Relaxed structures from a DFT study of H2O adsorbed on GaAs(100)-(2×2), ending in As dimers with one H each

They can include metastable forms and reference structures, such as a clean host or a free molecule. Learned potentials proposed many of the starting structures, and made any amorphous part.

A slab (As40Ga32H10O), relaxed in r2SCAN+rVV10 with the first 36 atoms held:
83
Lattice="11.2952 0 0 0 11.2952 0 0 0 31" pbc="T T F"
H 3.93 3.989 5
H 10.189 4.482 5
H 9.578 9.637 5
H 4.541 10.13 5
As 6.582 0.918 6.049
As 1.889 1.906 6.049
As 0.935 6.565 6.049
As 7.537 7.554 6.049
As 3.645 3.647 6.444
As 10.473 4.824 6.444
As 9.293 9.295 6.444
As 4.826 10.472 6.444
Ga 2.819 0.202 7.573
Ga 5.653 2.621 7.573
Ga 0.199 2.83 7.589
Ga 2.625 5.642 7.589
Ga 8.466 5.85 7.573
Ga 0.005 8.269 7.573
Ga 5.846 8.477 7.589
Ga 8.273 11.289 7.589
As 9.883 1.412 8.899
As 7.059 4.236 8.864
As 4.236 7.059 8.899
As 1.412 9.883 8.864
As 4.236 1.412 9.125
As 9.883 7.059 9.125
As 1.412 4.236 9.158
As 7.059 9.883 9.158
Ga 0 0 10.434
Ga 5.648 0 10.434
Ga 2.824 2.824 10.434
Ga 8.471 2.824 10.434
Ga 0 5.648 10.434
Ga 5.648 5.648 10.434
Ga 2.824 8.471 10.434
Ga 8.471 8.471 10.434
As 4.288 4.193 11.84
As 9.832 4.278 11.838
As 9.935 9.841 11.838
As 4.184 9.926 11.84
As 1.453 1.362 11.853
As 7.018 1.462 11.854
As 7.099 7.01 11.852
As 1.373 7.109 11.852
Ga 8.492 0.001 13.114
Ga 11.275 2.822 13.114
Ga 2.844 5.648 13.115
Ga 5.628 8.471 13.115
Ga 5.651 2.849 13.402
Ga 8.472 5.627 13.397
Ga 0 8.492 13.397
Ga 2.821 11.27 13.402
As 1.404 4.243 14.445
As 7.068 9.876 14.445
As 9.883 1.412 14.477
As 4.236 7.059 14.478
As 4.236 1.412 14.87
As 7.064 4.237 14.906
As 9.884 7.06 14.861
As 1.409 9.882 14.906
Ga 11.26 0.239 16.1
Ga 8.507 2.586 16.1
Ga 2.578 2.857 16.063
Ga 0.218 5.62 16.079
Ga 5.614 5.882 16.097
Ga 2.859 8.237 16.096
Ga 8.254 8.499 16.079
Ga 5.894 11.263 16.064
As 10.485 3.643 17.226
As 3.636 4.822 17.221
As 4.837 9.296 17.221
As 9.282 10.476 17.226
As 7.543 0.916 17.625
As 0.929 1.909 17.625
As 1.9 6.558 17.615
As 6.574 7.56 17.616
O 9.893 7.067 18.463
H 10.166 3.984 18.663
H 3.954 4.48 18.659
H 4.518 9.639 18.659
H 9.6 10.135 18.663
H 10.655 6.941 19.04
H 9.137 7.191 19.049

A slab (As40Ga32H10O), relaxed in r2SCAN+rVV10 with the first 36 atoms held:
83
Lattice="11.2952 0 0 0 11.2952 0 0 0 31" pbc="T T F"
H 3.93 3.989 5
H 10.189 4.482 5
H 9.578 9.637 5
H 4.541 10.13 5
As 6.582 0.918 6.049
As 1.889 1.906 6.049
As 0.935 6.565 6.049
As 7.537 7.554 6.049
As 3.645 3.647 6.444
As 10.473 4.824 6.444
As 9.293 9.295 6.444
As 4.826 10.472 6.444
Ga 2.819 0.202 7.573
Ga 5.653 2.621 7.573
Ga 0.199 2.83 7.589
Ga 2.625 5.642 7.589
Ga 8.466 5.85 7.573
Ga 0.005 8.269 7.573
Ga 5.846 8.477 7.589
Ga 8.273 11.289 7.589
As 9.883 1.412 8.899
As 7.059 4.236 8.864
As 4.236 7.059 8.899
As 1.412 9.883 8.864
As 4.236 1.412 9.125
As 9.883 7.059 9.125
As 1.412 4.236 9.158
As 7.059 9.883 9.158
Ga 0 0 10.434
Ga 5.648 0 10.434
Ga 2.824 2.824 10.434
Ga 8.471 2.824 10.434
Ga 0 5.648 10.434
Ga 5.648 5.648 10.434
Ga 2.824 8.471 10.434
Ga 8.471 8.471 10.434
As 4.287 4.192 11.838
As 9.833 4.278 11.838
As 9.935 9.84 11.841
As 4.184 9.926 11.84
As 1.453 1.362 11.854
As 7.019 1.46 11.852
As 7.1 7.011 11.852
As 1.371 7.109 11.853
Ga 8.497 0.006 13.116
Ga 11.27 2.818 13.115
Ga 2.847 5.651 13.113
Ga 5.622 8.465 13.115
Ga 5.654 2.85 13.397
Ga 8.465 5.619 13.397
Ga 0.003 8.496 13.402
Ga 2.821 11.269 13.402
As 1.412 4.234 14.438
As 7.06 9.882 14.439
As 9.874 1.421 14.486
As 4.241 7.052 14.482
As 4.237 1.413 14.867
As 7.059 4.235 14.9
As 9.883 7.054 14.867
As 1.412 9.883 14.909
Ga 11.265 0.247 16.094
Ga 8.494 2.604 16.116
Ga 2.587 2.86 16.068
Ga 0.237 5.607 16.069
Ga 5.621 5.867 16.107
Ga 2.852 8.222 16.095
Ga 8.239 8.507 16.063
Ga 5.881 11.256 16.066
As 10.485 3.641 17.228
As 3.636 4.827 17.224
As 4.831 9.287 17.222
As 9.289 10.473 17.22
As 7.543 0.903 17.618
As 0.934 1.911 17.626
As 1.891 6.555 17.626
As 6.577 7.561 17.613
O 7.076 4.224 18.488
H 10.178 3.993 18.665
H 3.949 4.475 18.659
H 4.52 9.636 18.66
H 9.603 10.123 18.657
H 6.926 4.998 19.043
H 7.152 3.477 19.093

A slab (As40Ga32H10O), relaxed in r2SCAN+rVV10 with the first 36 atoms held:
83
Lattice="11.2952 0 0 0 11.2952 0 0 0 31" pbc="T T F"
H 3.93 3.989 5
H 10.189 4.482 5
H 9.578 9.637 5
H 4.541 10.13 5
As 6.582 0.918 6.049
As 1.889 1.906 6.049
As 0.935 6.565 6.049
As 7.537 7.554 6.049
As 3.645 3.647 6.444
As 10.473 4.824 6.444
As 9.293 9.295 6.444
As 4.826 10.472 6.444
Ga 2.819 0.202 7.573
Ga 5.653 2.621 7.573
Ga 0.199 2.83 7.589
Ga 2.625 5.642 7.589
Ga 8.466 5.85 7.573
Ga 0.005 8.269 7.573
Ga 5.846 8.477 7.589
Ga 8.273 11.289 7.589
As 9.883 1.412 8.899
As 7.059 4.236 8.864
As 4.236 7.059 8.899
As 1.412 9.883 8.864
As 4.236 1.412 9.125
As 9.883 7.059 9.125
As 1.412 4.236 9.158
As 7.059 9.883 9.158
Ga 0 0 10.434
Ga 5.648 0 10.434
Ga 2.824 2.824 10.434
Ga 8.471 2.824 10.434
Ga 0 5.648 10.434
Ga 5.648 5.648 10.434
Ga 2.824 8.471 10.434
Ga 8.471 8.471 10.434
As 4.288 4.193 11.841
As 9.832 4.278 11.838
As 9.935 9.841 11.838
As 4.184 9.927 11.84
As 1.453 1.362 11.853
As 7.018 1.462 11.854
As 7.099 7.01 11.852
As 1.372 7.109 11.852
Ga 8.492 0.001 13.114
Ga 11.275 2.822 13.115
Ga 2.843 5.647 13.115
Ga 5.627 8.471 13.115
Ga 5.651 2.849 13.402
Ga 8.472 5.626 13.397
Ga 0 8.492 13.397
Ga 2.821 11.27 13.402
As 1.403 4.243 14.446
As 7.067 9.877 14.445
As 9.883 1.411 14.477
As 4.235 7.059 14.478
As 4.236 1.412 14.87
As 7.063 4.237 14.906
As 9.883 7.059 14.86
As 1.408 9.882 14.906
Ga 11.26 0.238 16.101
Ga 8.507 2.585 16.1
Ga 2.577 2.856 16.063
Ga 0.217 5.62 16.08
Ga 5.613 5.881 16.096
Ga 2.858 8.236 16.097
Ga 8.253 8.499 16.077
Ga 5.894 11.262 16.064
As 10.485 3.643 17.226
As 3.635 4.822 17.221
As 4.836 9.296 17.221
As 9.281 10.475 17.226
As 7.543 0.915 17.625
As 0.928 1.908 17.625
As 1.899 6.558 17.617
As 6.573 7.56 17.614
O 9.878 7.051 18.462
H 10.165 3.983 18.663
H 3.954 4.479 18.659
H 4.518 9.638 18.659
H 9.599 10.133 18.663
H 9.109 7.18 19.028
H 10.627 6.929 19.057
